Relaxed structures from a DFT study of an O vacancy holding one H in amorphous In-Ga oxide (In:Ga = 1:2)

They can include metastable forms and reference structures, such as a clean host or a free molecule. Learned potentials proposed many of the starting structures, and made any amorphous part.

A periodic cell (Ga48HIn24O107, charge +1), relaxed in HSE06:
180
Lattice="13.1128 0 0 0 13.1128 0 0 0 13.1128" pbc="T T T"
O 7.69 11.689 0.033
Ga 6.149 8.61 0.059
In 11.59 10.661 0.303
In 6.999 5.067 0.418
O 11.299 7.194 0.44
O 1.899 10.978 0.383
Ga 1.921 7.095 0.502
O 8.039 3.215 0.574
In 12.813 3.997 0.578
O 10.725 4.202 0.584
Ga 1 12.647 0.579
O 3.324 5.853 0.731
In 9.318 7.708 0.815
O 3.009 2.702 0.969
O 7.682 8.913 1.042
O 5.847 0.689 1.124
In 11.209 0.99 1.074
O 4.706 8.788 1.173
In 3.975 11 1.362
O 10.14 9.715 1.507
Ga 4.194 1.437 1.617
O 12.879 2.126 1.605
Ga 9.327 3.753 1.796
In 8.377 10.901 1.816
In 3.871 4.333 2.093
Ga 11.904 6.825 2.117
In 1.226 9.193 2.145
O 3.439 12.956 2.084
O 8.274 5.259 2.156
O 12.883 5.318 2.202
O 5.602 5.797 2.277
O 12.585 10.393 2.253
O 10.048 2.232 2.442
O 10.793 12.537 2.371
O 0.631 12.865 2.432
Ga 4.916 7.557 2.547
O 5.822 11.233 2.534
O 8.216 12.863 2.568
Ga 6.436 13.033 2.732
O 10.197 7.361 2.826
O 2.712 10.376 2.934
O 4.749 2.629 2.953
H 2.547 7.241 3.016
Ga 11.124 9.307 3.088
Ga 0.172 1.546 3.34
O 12.59 8.087 3.334
Ga 12.245 11.899 3.407
O 3.356 7.113 3.53
O 2.356 4.128 3.557
Ga 0.626 4.673 3.648
Ga 6.909 5.314 3.598
In 2.287 12.354 3.724
In 9.722 0.719 3.833
O 5.902 8.415 3.833
O 8.126 10.13 3.797
Ga 6.277 10.203 4.009
O 12.755 3.203 4.118
O 7.124 3.558 4.095
O 1.797 1.328 4.298
O 12.008 0.523 4.378
O 6.015 0.559 4.408
Ga 9.63 6.592 4.443
O 10.849 10.603 4.376
Ga 5.735 2.394 4.607
O 7.825 6.614 4.56
O 10.007 4.808 4.668
Ga 2.602 2.842 4.919
O 0.471 5.88 4.938
O 0.371 11.535 4.924
Ga 9.137 11.002 5.034
O 5.485 5.78 5.063
Ga 11.305 3.557 5.183
O 8.67 12.743 5.276
O 10.047 2.23 5.415
Ga 3.061 7.448 5.411
O 1.617 8.547 5.376
Ga 6.299 7.426 5.452
O 10.603 7.703 5.549
In 12.778 7.664 5.547
O 2.977 11.732 5.509
O 4.298 3.167 5.574
O 6.075 11.022 5.625
In 8.437 3.438 5.719
O 4.602 8.223 6.049
Ga 6.978 0.097 6.189
O 6.835 2.053 6.323
Ga 4.379 4.934 6.276
O 2.786 5.87 6.294
In 1.557 10.345 6.331
In 12.704 12.921 6.252
O 1.694 3.443 6.436
Ga 4.504 11.512 6.433
O 12.175 4.213 6.638
Ga 0.916 5.139 6.61
O 9.168 10.235 6.744
Ga 10.579 8.967 6.949
O 7.298 7.905 6.957
O 12.397 9.117 7.029
O 7.756 4.651 7.188
O 5.082 13.054 7.196
O 0.025 6.531 7.455
O 11.005 12.76 7.506
O 13.079 1.297 7.603
O 3.519 10.323 7.571
Ga 4.644 8.802 7.792
O 7.808 12.52 7.759
Ga 7.683 9.501 7.856
O 1.018 11.56 7.931
Ga 1.312 2.492 7.993
O 5.014 4.764 7.955
In 8.497 6.342 8.011
In 6.383 3.235 8.194
O 9.655 8.039 8.284
Ga 9.512 11.781 8.33
Ga 11.795 4.284 8.399
O 5.98 9.902 8.419
Ga 4.144 0.666 8.627
Ga 11.58 0.972 8.693
O 2.741 1.743 8.69
O 10.09 5.021 8.745
O 4.36 7.309 8.719
O 1.625 8.895 8.726
O 8.155 2.335 8.821
Ga 0.152 7.807 8.757
O 0.485 3.96 8.898
O 10.901 10.493 8.904
O 11.066 2.653 9.051
Ga 2.419 10.655 9.177
O 8.518 10.258 9.347
O 5.577 1.587 9.365
Ga 9.424 3.412 9.411
In 12.689 11.259 9.391
In 7.423 0.494 9.511
Ga 5.37 5.828 9.515
O 7.185 6.593 9.659
Ga 10.187 8.995 9.813
O 3.689 12.331 9.819
O 9.432 12.989 9.848
O 11.906 8.253 9.999
O 12.098 0.002 10.185
O 6.056 4.106 10.213
O 0.992 6.698 10.174
In 2.893 7.691 10.195
O 3.575 9.703 10.323
In 5.329 10.65 10.324
O 1.19 10.959 10.62
O 6.685 12.111 10.792
In 0.869 4.696 10.85
O 4.285 6.299 10.966
Ga 5.523 2.66 11.204
O 9.264 3.559 11.222
O 11.771 5.318 11.165
Ga 7.768 7.215 11.267
O 9.155 8.51 11.332
Ga 10.618 12.867 11.28
O 2.809 3.981 11.373
In 8.246 10.595 11.45
O 6.487 9.342 11.531
Ga 3.465 12.967 11.573
O 7.003 1.436 11.702
O 4.112 1.594 11.743
In 12.501 7.273 11.765
O 10.289 11.13 11.83
Ga 10.248 4.911 12.049
O 0.551 3.024 12.124
Ga 1.429 9.876 12.079
Ga 3.984 5.086 12.24
O 2.292 8.257 12.195
Ga 8.578 2.204 12.3
Ga 2.354 2.418 12.355
O 1.972 0.499 12.457
O 10.008 1.046 12.483
O 8.854 6.083 12.457
O 6.485 6.883 12.604
O 12.863 9.268 12.567
O 4.643 11.871 12.557
Ga 6.356 12.866 12.632
O 0.695 5.909 12.843
O 5.337 3.987 12.861
O 12.352 12.584 13.081

A periodic cell (Ga48HIn24O107, charge +1), relaxed in r2SCAN:
180
Lattice="13.1128 0 0 0 13.1128 0 0 0 13.1128" pbc="T T T"
O 7.721 11.717 0.03
Ga 6.138 8.576 0.076
O 2.074 11.09 0.257
In 7.013 5.075 0.449
O 11.434 7.285 0.414
H 13.101 9.109 0.425
In 11.491 10.94 0.48
O 8.061 3.211 0.59
In 12.857 3.997 0.559
O 10.748 4.214 0.561
Ga 1.873 7.039 0.598
Ga 1.069 12.666 0.563
O 3.325 5.838 0.72
In 9.4 7.791 0.7
In 11.274 1.065 1.025
O 3.023 2.716 0.972
O 7.681 8.895 1.028
O 5.883 0.709 1.127
O 4.677 8.788 1.152
In 3.995 10.974 1.347
O 10.118 9.725 1.521
Ga 4.212 1.443 1.614
O 12.961 2.148 1.61
Ga 9.357 3.765 1.806
In 8.298 10.852 1.831
In 3.873 4.356 2.126
Ga 11.916 6.8 2.114
O 3.468 12.949 2.076
O 8.286 5.251 2.19
O 12.881 5.29 2.214
O 10.876 12.482 2.206
O 5.587 5.806 2.288
O 12.626 10.314 2.271
O 10.106 2.238 2.434
O 0.666 12.853 2.413
O 5.879 11.229 2.527
Ga 4.793 7.561 2.585
O 8.264 12.852 2.577
In 1.541 8.723 2.726
Ga 6.474 13.048 2.73
O 10.21 7.352 2.775
O 2.775 10.355 2.95
O 4.743 2.617 2.981
Ga 11.17 9.302 3.078
Ga 0.198 1.524 3.343
O 3.196 7.266 3.431
O 12.596 8.015 3.395
Ga 12.295 11.847 3.368
O 2.369 4.105 3.585
Ga 6.893 5.328 3.61
Ga 0.642 4.655 3.658
In 2.312 12.316 3.722
In 9.765 0.707 3.82
O 5.899 8.414 3.811
O 8.113 10.1 3.83
Ga 6.259 10.197 4.036
O 12.779 3.17 4.14
O 7.121 3.565 4.1
O 11.987 0.467 4.324
O 1.801 1.287 4.34
O 6.024 0.542 4.414
Ga 9.623 6.609 4.407
O 10.859 10.615 4.366
Ga 5.743 2.392 4.622
O 7.819 6.613 4.595
O 10.027 4.822 4.65
Ga 2.623 2.811 4.932
O 0.403 11.502 4.895
O 0.461 5.846 4.959
Ga 9.149 10.997 5.025
O 5.451 5.805 5.065
Ga 11.32 3.561 5.183
O 1.579 8.56 5.22
Ga 3.067 7.414 5.27
O 8.695 12.745 5.284
O 10.061 2.228 5.412
Ga 6.279 7.458 5.443
O 10.566 7.741 5.539
O 2.99 11.688 5.524
O 4.314 3.166 5.608
In 12.731 7.612 5.571
In 8.451 3.456 5.722
O 6.086 10.993 5.68
O 4.56 8.253 6.024
Ga 6.99 0.093 6.17
In 12.733 12.879 6.237
O 6.847 2.045 6.319
Ga 4.354 4.952 6.288
O 2.769 5.911 6.301
In 1.552 10.297 6.346
O 1.73 3.44 6.448
Ga 4.504 11.511 6.476
O 12.178 4.208 6.647
Ga 0.923 5.127 6.636
O 9.15 10.244 6.748
O 7.262 7.977 6.966
Ga 10.571 8.984 6.98
O 12.418 9.095 7.06
O 7.705 4.686 7.163
O 5.067 13.075 7.203
O 13.05 1.326 7.535
O 13.1 6.518 7.472
O 10.988 12.759 7.471
O 3.485 10.34 7.629
O 7.768 12.463 7.748
Ga 4.612 8.804 7.763
Ga 7.578 9.617 7.827
O 0.96 11.586 7.887
Ga 1.303 2.474 7.979
O 4.973 4.79 7.978
In 8.48 6.381 7.981
In 6.365 3.251 8.18
O 9.779 7.957 8.314
Ga 9.501 11.777 8.285
Ga 11.786 4.323 8.409
O 5.889 9.951 8.462
Ga 4.127 0.67 8.639
Ga 11.562 1.001 8.632
O 10.057 5.026 8.711
Ga 0.126 7.857 8.721
O 1.639 8.908 8.688
O 2.687 1.701 8.751
O 8.157 2.324 8.771
O 4.361 7.356 8.762
O 10.859 10.465 8.832
O 0.497 3.966 8.86
O 11.067 2.674 9.064
Ga 2.382 10.69 9.202
O 8.497 10.191 9.345
O 5.558 1.606 9.363
Ga 9.403 3.419 9.387
In 12.626 11.265 9.359
In 7.4 0.493 9.494
Ga 5.373 5.848 9.532
O 7.179 6.626 9.65
Ga 10.177 8.987 9.824
O 3.675 12.311 9.83
O 9.405 12.956 9.824
O 12.085 0.035 10.129
O 0.972 6.669 10.108
O 11.974 8.383 10.066
O 6.089 4.128 10.206
In 2.857 7.681 10.207
In 5.258 10.637 10.414
O 3.414 9.75 10.553
O 1.105 10.968 10.594
In 0.9 4.653 10.814
O 6.686 12.1 10.776
O 4.274 6.314 10.982
O 11.769 5.321 11.09
Ga 5.544 2.691 11.218
O 9.238 3.586 11.201
Ga 10.62 12.896 11.237
O 2.856 3.958 11.339
Ga 7.758 7.23 11.267
O 9.175 8.521 11.381
In 8.248 10.62 11.438
O 6.484 9.316 11.535
Ga 3.493 12.97 11.596
O 7.028 1.445 11.679
In 12.599 7.237 11.713
O 4.173 1.583 11.777
O 10.325 11.159 11.825
Ga 10.261 4.915 12.016
Ga 1.612 9.943 12.032
O 0.563 2.989 12.088
Ga 3.993 5.082 12.25
O 2.034 8.16 12.181
Ga 8.591 2.222 12.294
Ga 2.382 2.421 12.348
O 1.996 0.539 12.425
O 10.032 1.076 12.449
O 8.886 6.104 12.456
O 4.704 11.865 12.535
O 6.473 6.858 12.592
Ga 6.383 12.892 12.62
O 12.877 9.469 12.662
O 5.362 3.978 12.848
O 0.713 5.821 12.822
O 12.438 12.7 13.008

A periodic cell (Ga48HIn24O107, charge +1), relaxed in HSE06:
180
Lattice="13.1128 0 0 0 13.1128 0 0 0 13.1128" pbc="T T T"
O 7.699 11.688 0.038
Ga 6.152 8.585 0.082
O 2.069 11.1 0.258
In 6.997 5.082 0.45
O 11.446 7.31 0.417
H 13.046 9.076 0.414
In 12.834 4.016 0.548
In 11.482 10.952 0.493
O 8.057 3.232 0.558
O 10.735 4.226 0.578
Ga 1.879 7.042 0.575
Ga 1.063 12.671 0.554
O 3.313 5.825 0.712
In 9.415 7.785 0.724
In 11.262 1.071 1.022
O 3.043 2.712 0.971
O 7.704 8.888 1.023
O 5.894 0.706 1.138
O 4.701 8.801 1.166
In 3.991 10.987 1.353
O 10.127 9.726 1.542
Ga 4.231 1.448 1.621
O 12.923 2.171 1.607
Ga 9.334 3.761 1.794
In 8.3 10.84 1.831
In 3.864 4.354 2.119
Ga 11.936 6.823 2.113
O 3.492 12.958 2.093
O 8.254 5.234 2.183
O 12.894 5.31 2.197
O 10.878 12.501 2.207
O 5.563 5.811 2.298
O 12.624 10.348 2.271
O 10.064 2.225 2.414
O 0.672 12.878 2.407
O 5.868 11.228 2.538
Ga 4.797 7.573 2.597
O 8.262 12.826 2.579
In 1.555 8.732 2.693
Ga 6.477 13.035 2.736
O 10.224 7.324 2.765
O 2.742 10.383 2.934
O 4.75 2.634 2.974
Ga 11.191 9.332 3.084
Ga 0.194 1.549 3.327
O 3.194 7.316 3.441
O 12.602 8.047 3.394
Ga 12.302 11.877 3.356
O 2.361 4.119 3.575
Ga 0.637 4.672 3.645
Ga 6.879 5.331 3.61
In 2.315 12.349 3.71
In 9.749 0.706 3.802
O 5.902 8.417 3.825
O 8.119 10.114 3.831
Ga 6.269 10.197 4.037
O 12.77 3.192 4.124
O 7.112 3.575 4.114
O 11.98 0.492 4.305
O 1.797 1.315 4.315
O 6.049 0.558 4.412
Ga 9.623 6.598 4.392
O 10.863 10.633 4.37
Ga 5.739 2.398 4.62
O 7.822 6.615 4.577
O 10.014 4.818 4.654
Ga 2.614 2.83 4.925
O 0.447 5.863 4.944
O 0.398 11.55 4.911
Ga 9.153 11 5.033
O 5.468 5.803 5.067
Ga 11.31 3.566 5.17
Ga 3.066 7.433 5.279
O 1.581 8.583 5.262
O 8.703 12.749 5.276
O 10.05 2.235 5.386
Ga 6.289 7.452 5.447
O 10.581 7.72 5.519
O 3.016 11.715 5.495
O 4.304 3.174 5.592
In 12.749 7.631 5.582
In 8.446 3.456 5.713
O 6.086 10.992 5.669
O 4.571 8.23 6.038
Ga 7.005 0.111 6.177
In 12.669 12.91 6.206
O 6.846 2.055 6.326
Ga 4.361 4.956 6.279
O 2.773 5.902 6.266
In 1.589 10.357 6.306
O 1.712 3.443 6.442
Ga 4.517 11.513 6.467
O 12.176 4.206 6.633
Ga 0.925 5.133 6.606
O 9.163 10.23 6.751
O 7.281 7.95 6.967
Ga 10.545 8.935 6.957
O 12.375 9.061 7.095
O 7.752 4.658 7.191
O 5.076 13.066 7.207
O 13.055 1.292 7.545
O 0.021 6.513 7.462
O 10.996 12.734 7.489
O 3.492 10.329 7.599
O 7.79 12.488 7.746
Ga 4.609 8.793 7.772
Ga 7.597 9.578 7.837
O 1.004 11.534 7.915
Ga 1.298 2.465 7.97
O 5.005 4.793 7.956
In 8.477 6.359 8.012
In 6.369 3.244 8.187
O 9.735 7.968 8.317
Ga 9.497 11.757 8.32
Ga 11.784 4.286 8.39
O 5.904 9.923 8.452
Ga 4.133 0.658 8.643
Ga 11.563 0.98 8.646
O 2.701 1.697 8.698
O 10.079 5.021 8.73
Ga 0.132 7.834 8.727
O 1.648 8.865 8.725
O 8.138 2.326 8.812
O 4.355 7.341 8.762
O 0.472 3.924 8.88
O 10.872 10.486 8.923
O 11.042 2.65 9.022
Ga 2.382 10.643 9.193
O 8.495 10.218 9.335
O 5.565 1.595 9.36
Ga 9.403 3.417 9.386
In 12.652 11.284 9.356
In 7.399 0.483 9.495
Ga 5.364 5.842 9.529
O 7.181 6.611 9.668
Ga 10.195 8.976 9.825
O 3.689 12.316 9.838
O 9.405 12.965 9.831
O 12.081 0.027 10.144
O 0.977 6.641 10.125
O 11.959 8.31 10.062
O 6.059 4.117 10.196
In 2.857 7.678 10.213
In 5.28 10.632 10.391
O 3.465 9.732 10.491
O 1.114 10.934 10.596
In 0.903 4.635 10.811
O 6.689 12.093 10.778
O 4.266 6.306 10.978
O 11.768 5.282 11.139
Ga 5.543 2.679 11.212
O 9.241 3.58 11.198
Ga 10.61 12.895 11.245
O 2.847 3.954 11.344
Ga 7.76 7.241 11.275
O 9.169 8.532 11.359
In 8.248 10.615 11.439
O 6.492 9.32 11.541
Ga 3.499 12.971 11.594
O 7.021 1.433 11.689
In 12.577 7.19 11.704
O 4.166 1.588 11.767
O 10.293 11.185 11.874
Ga 10.24 4.907 12.031
O 0.573 3.005 12.112
Ga 1.559 9.943 12.063
Ga 3.99 5.075 12.243
O 2.054 8.185 12.18
Ga 8.583 2.22 12.283
O 2.004 0.541 12.43
O 10.033 1.088 12.448
Ga 2.386 2.421 12.357
O 8.896 6.126 12.463
O 6.483 6.866 12.601
O 4.7 11.879 12.553
Ga 6.381 12.879 12.63
O 12.853 9.48 12.669
O 5.365 3.99 12.839
O 0.71 5.834 12.822
O 12.432 12.701 13.022

A periodic cell (Ga48HIn24O107, charge +1), relaxed in r2SCAN:
180
Lattice="13.1128 0 0 0 13.1128 0 0 0 13.1128" pbc="T T T"
Ga 6.183 8.651 0.11
O 7.752 11.794 0.054
In 11.724 10.594 0.339
O 2.018 11.089 0.276
In 6.995 5.069 0.436
O 11.294 7.205 0.447
O 8.037 3.195 0.604
In 12.808 3.939 0.598
O 10.722 4.221 0.59
Ga 1.056 12.69 0.616
O 3.272 5.838 0.736
Ga 1.761 6.98 0.741
In 9.306 7.76 0.79
O 2.981 2.747 0.966
O 7.711 9.029 1.041
O 5.807 0.716 1.127
In 11.21 0.924 1.107
O 4.628 8.786 1.083
In 3.951 11.024 1.352
O 10.194 9.706 1.497
Ga 4.147 1.459 1.614
O 12.899 2.074 1.612
Ga 9.33 3.746 1.82
In 8.54 11.04 1.827
O 3.326 12.988 2.032
In 3.847 4.367 2.141
Ga 11.857 6.772 2.128
O 8.269 5.258 2.177
O 12.89 5.292 2.206
O 5.563 5.811 2.27
O 12.655 10.289 2.336
O 10.738 12.436 2.381
O 10.098 2.237 2.465
O 5.78 11.279 2.522
O 0.596 12.841 2.462
Ga 4.754 7.571 2.559
O 8.202 12.984 2.58
In 1.418 8.805 2.697
Ga 6.413 13.065 2.734
O 10.168 7.363 2.836
O 2.735 10.369 2.947
O 4.705 2.62 2.98
Ga 11.156 9.281 3.099
Ga 0.155 1.517 3.373
O 3.166 7.277 3.405
O 12.55 7.974 3.418
Ga 12.245 11.825 3.425
O 2.344 4.106 3.604
Ga 6.868 5.327 3.593
Ga 0.621 4.66 3.675
O 5.903 8.428 3.747
In 2.263 12.319 3.741
O 8.129 10.181 3.754
In 9.732 0.737 3.883
Ga 6.272 10.218 3.961
O 12.743 3.18 4.138
O 7.1 3.564 4.088
O 5.973 0.55 4.425
O 11.975 0.476 4.385
O 1.769 1.293 4.363
O 10.846 10.543 4.429
Ga 9.6 6.6 4.459
Ga 5.717 2.394 4.62
O 7.793 6.615 4.575
O 10.007 4.814 4.674
O 0.373 11.497 4.944
Ga 2.6 2.813 4.954
O 0.426 5.835 4.987
O 5.426 5.803 5.039
Ga 9.124 10.99 5.046
Ga 11.308 3.565 5.221
Ga 3.042 7.426 5.24
O 1.542 8.562 5.223
O 8.666 12.735 5.301
Ga 6.249 7.464 5.398
O 10.049 2.234 5.461
O 2.967 11.7 5.533
O 4.295 3.172 5.61
In 12.712 7.599 5.602
O 10.542 7.678 5.638
O 6.082 11.011 5.613
In 8.425 3.454 5.716
O 4.545 8.274 5.971
Ga 6.966 0.09 6.193
O 6.829 2.048 6.319
Ga 4.343 4.963 6.284
O 2.758 5.924 6.286
In 12.748 12.91 6.283
In 1.562 10.286 6.367
Ga 4.513 11.507 6.428
O 1.721 3.442 6.482
O 12.176 4.2 6.682
Ga 0.927 5.13 6.658
O 9.13 10.247 6.763
O 7.203 7.915 6.953
Ga 10.555 9.005 7.003
O 12.393 9.066 7.098
O 7.675 4.674 7.157
O 5.073 13.057 7.202
O 0 6.502 7.527
O 11 12.782 7.523
O 13.062 1.332 7.617
O 3.547 10.334 7.619
Ga 4.699 8.8 7.716
O 7.79 12.534 7.778
Ga 7.702 9.46 7.916
O 0.991 11.596 7.9
Ga 1.309 2.499 8.036
O 4.951 4.764 7.975
In 8.452 6.352 7.979
In 6.351 3.233 8.176
O 9.532 8.103 8.313
Ga 9.491 11.81 8.326
Ga 11.791 4.344 8.444
O 5.987 9.893 8.459
Ga 4.135 0.662 8.637
O 1.631 8.923 8.624
Ga 11.561 1.01 8.707
O 10.045 5.044 8.723
O 4.394 7.324 8.679
Ga 0.102 7.885 8.735
O 2.704 1.707 8.768
O 8.155 2.343 8.789
O 10.877 10.481 8.831
O 0.507 4.008 8.91
O 11.076 2.696 9.105
Ga 2.423 10.694 9.186
O 5.558 1.599 9.373
Ga 9.405 3.427 9.412
O 8.514 10.285 9.407
In 12.65 11.288 9.367
In 7.419 0.514 9.539
Ga 5.374 5.832 9.52
O 7.166 6.628 9.662
O 3.677 12.307 9.831
Ga 10.136 9.046 9.851
O 9.435 12.989 9.876
O 11.847 8.273 9.987
In 2.897 7.694 10.088
O 12.101 0.026 10.198
O 6.08 4.128 10.203
O 0.992 6.812 10.228
In 5.295 10.65 10.354
O 3.48 9.704 10.459
O 1.152 10.944 10.585
O 6.677 12.12 10.807
In 0.87 4.738 10.865
O 4.274 6.345 10.967
O 11.742 5.328 11.091
Ga 5.522 2.699 11.22
O 9.252 3.556 11.231
O 2.821 4.004 11.34
Ga 7.753 7.217 11.282
Ga 10.635 12.84 11.304
O 9.148 8.512 11.392
In 8.245 10.622 11.507
O 6.473 9.364 11.555
Ga 3.456 12.978 11.597
O 7.007 1.461 11.7
O 4.124 1.605 11.759
In 12.45 7.278 11.751
O 10.358 11.079 11.839
Ga 10.245 4.911 12.043
O 0.545 3.031 12.103
Ga 1.499 9.933 12.083
Ga 3.959 5.12 12.25
Ga 8.593 2.196 12.323
Ga 2.358 2.444 12.335
O 1.949 0.549 12.429
O 2.456 8.255 12.399
O 10.02 1.027 12.503
O 8.844 6.074 12.46
O 12.979 9.217 12.514
O 4.665 11.881 12.543
O 6.486 6.915 12.646
Ga 6.353 12.902 12.636
O 5.331 4.007 12.831
O 0.654 5.889 12.825
H 3.34 8.458 12.774
O 12.396 12.555 13.11

A periodic cell (Ga48HIn24O107, charge +1), relaxed in HSE06:
180
Lattice="13.1128 0 0 0 13.1128 0 0 0 13.1128" pbc="T T T"
O 7.72 11.738 0.047
O 12.378 12.551 0.005
Ga 6.183 8.64 0.102
In 11.689 10.601 0.347
O 2.015 11.101 0.28
In 6.976 5.076 0.432
O 11.299 7.229 0.454
O 8.028 3.218 0.571
In 12.783 3.958 0.602
O 10.708 4.234 0.607
Ga 1.032 12.686 0.598
O 3.265 5.824 0.73
Ga 1.775 6.982 0.73
In 9.314 7.729 0.83
O 3.009 2.736 0.968
O 7.711 8.975 1.049
O 5.835 0.71 1.135
In 11.197 0.94 1.1
O 4.64 8.789 1.088
In 3.952 11.04 1.363
O 10.182 9.709 1.526
Ga 4.184 1.464 1.622
O 12.86 2.098 1.617
Ga 9.303 3.746 1.807
In 8.47 10.968 1.82
In 3.841 4.364 2.134
Ga 11.881 6.802 2.128
O 3.397 12.993 2.079
O 8.237 5.25 2.167
O 12.902 5.315 2.197
O 5.541 5.816 2.28
O 12.651 10.325 2.327
O 10.044 2.225 2.444
O 10.775 12.486 2.398
O 0.623 12.87 2.45
O 5.789 11.262 2.53
Ga 4.753 7.58 2.568
O 8.213 12.91 2.58
In 1.425 8.825 2.66
Ga 6.429 13.046 2.737
O 10.184 7.331 2.829
O 2.709 10.397 2.934
O 4.727 2.642 2.97
Ga 11.175 9.319 3.106
Ga 0.157 1.543 3.364
O 3.161 7.323 3.412
O 12.56 8.015 3.414
Ga 12.27 11.863 3.409
O 2.342 4.122 3.596
Ga 6.855 5.335 3.595
Ga 0.622 4.682 3.666
In 2.277 12.357 3.733
O 5.897 8.425 3.764
O 8.124 10.166 3.774
In 9.729 0.725 3.86
Ga 6.272 10.209 3.977
O 12.739 3.207 4.122
O 7.096 3.579 4.103
O 1.775 1.325 4.338
O 11.993 0.508 4.385
O 6.01 0.566 4.419
Ga 9.601 6.59 4.448
O 10.85 10.569 4.429
Ga 5.72 2.402 4.616
O 7.797 6.619 4.562
O 9.995 4.81 4.686
Ga 2.595 2.836 4.951
O 5.443 5.804 5.045
O 0.418 5.856 4.975
Ga 9.129 10.994 5.045
O 0.376 11.54 4.951
Ga 11.301 3.565 5.206
Ga 3.043 7.444 5.245
O 1.55 8.584 5.267
O 8.673 12.739 5.291
O 10.037 2.239 5.428
Ga 6.26 7.46 5.407
O 2.992 11.729 5.51
O 4.292 3.18 5.593
In 12.735 7.623 5.61
O 10.564 7.671 5.6
O 6.077 11.001 5.616
In 8.425 3.456 5.708
O 4.555 8.254 5.986
Ga 6.988 0.112 6.197
O 6.833 2.058 6.326
Ga 4.352 4.966 6.277
O 2.765 5.917 6.256
In 1.591 10.343 6.328
In 12.701 12.93 6.266
Ga 4.522 11.513 6.43
O 1.711 3.451 6.481
Ga 0.93 5.14 6.632
O 12.177 4.196 6.665
O 9.143 10.232 6.758
O 7.229 7.907 6.953
Ga 10.533 8.958 6.972
O 12.357 9.043 7.123
O 7.727 4.651 7.186
O 5.084 13.052 7.21
O 0.03 6.502 7.513
O 11.009 12.764 7.54
O 13.076 1.303 7.627
O 3.532 10.328 7.59
Ga 4.674 8.794 7.726
O 7.809 12.541 7.773
Ga 7.683 9.473 7.89
O 1.009 11.549 7.921
Ga 1.306 2.498 8.032
O 4.987 4.77 7.954
In 8.454 6.34 8.006
In 6.362 3.231 8.185
O 9.556 8.071 8.305
Ga 11.788 4.304 8.422
O 5.973 9.888 8.443
Ga 9.495 11.791 8.352
Ga 4.14 0.653 8.644
Ga 11.577 0.989 8.719
O 2.719 1.707 8.719
O 10.066 5.03 8.738
O 4.387 7.314 8.683
Ga 0.101 7.864 8.743
O 1.633 8.889 8.672
O 8.14 2.341 8.832
O 0.48 3.972 8.933
O 10.881 10.497 8.91
O 11.058 2.668 9.071
Ga 2.415 10.654 9.181
O 5.566 1.59 9.369
Ga 9.409 3.42 9.414
O 8.503 10.275 9.375
In 12.667 11.286 9.374
In 7.414 0.5 9.532
Ga 5.367 5.826 9.517
O 7.17 6.604 9.674
Ga 10.149 9.016 9.833
O 3.681 12.309 9.84
O 9.418 12.971 9.89
O 11.851 8.237 9.995
In 2.89 7.681 10.088
O 12.089 0.008 10.209
O 6.05 4.115 10.195
O 0.994 6.783 10.238
In 5.305 10.643 10.34
O 3.519 9.685 10.408
O 1.161 10.924 10.591
O 6.673 12.111 10.8
In 0.852 4.729 10.874
O 4.258 6.33 10.958
O 11.744 5.325 11.145
Ga 5.522 2.683 11.213
O 9.264 3.554 11.23
Ga 7.761 7.217 11.284
Ga 10.618 12.835 11.312
O 2.796 4.002 11.351
O 9.137 8.518 11.355
In 8.244 10.614 11.479
O 6.474 9.371 11.56
Ga 3.458 12.982 11.597
O 7.001 1.447 11.705
O 4.112 1.611 11.745
In 12.45 7.274 11.761
O 10.322 11.098 11.882
O 0.544 3.047 12.137
Ga 10.232 4.912 12.057
Ga 1.46 9.942 12.108
Ga 3.951 5.109 12.24
Ga 8.584 2.197 12.31
O 1.955 0.551 12.442
Ga 2.355 2.446 12.351
O 2.45 8.287 12.39
O 10.013 1.034 12.502
O 8.849 6.091 12.471
O 12.944 9.232 12.522
O 6.485 6.909 12.631
O 4.658 11.898 12.561
Ga 6.355 12.883 12.639
O 5.331 4.015 12.82
O 0.653 5.91 12.832
H 3.328 8.497 12.763
